Relaxed crystal structures

Ir3Te8 (R-3), relaxed in PBEsol:
{"group": "R-3", "cell": {"a": 9.134, "c": 10.925}, "sites": [["Ir", "9d", 0.5, 0, 0.5], ["Te", "6c", 0, 0, 0.1329], ["Te", "18f", 0.0036, 0.2503, 0.6192]]}

Rh15Te16 (P2/m), relaxed in r2SCAN:
{"group": "P2/m", "cell": {"a": 9.003, "b": 8.028, "c": 8.983, "beta": 101.24}, "sites": [["Rh", "1a", 0, 0, 0], ["Rh", "1b", 0, 0.5, 0], ["Rh", "1g", 0.5, 0, 0.5], ["Rh", "2j", 0.5, 0.2613, 0], ["Rh", "2k", 0, 0.236, 0.5], ["Rh", "2m", 0.2366, 0, 0.2567], ["Rh", "2n", 0.2614, 0.5, 0.2632], ["Rh", "4o", 0.2553, 0.2536, 0.7452], ["Te", "2m", 0.0523, 0, 0.7137], ["Te", "2m", 0.4611, 0, 0.7908], ["Te", "2n", 0.0383, 0.5, 0.7057], ["Te", "2n", 0.4621, 0.5, 0.7929], ["Te", "4o", 0.2089, 0.2535, 0.0437], ["Te", "4o", 0.2879, 0.2469, 0.4562]]}

Ti3Te4 (C2/m), relaxed in r2SCAN:
{"group": "I2/m", "cell": {"a": 6.977, "b": 3.868, "c": 13.232, "beta": 91.99}, "sites": [["Ti", "2a", 0, 0, 0], ["Ti", "4i", 0.9548, 0, 0.2565], ["Te", "4i", 0.337, 0, 0.3619], ["Te", "4i", 0.3368, 0, 0.8891]]}
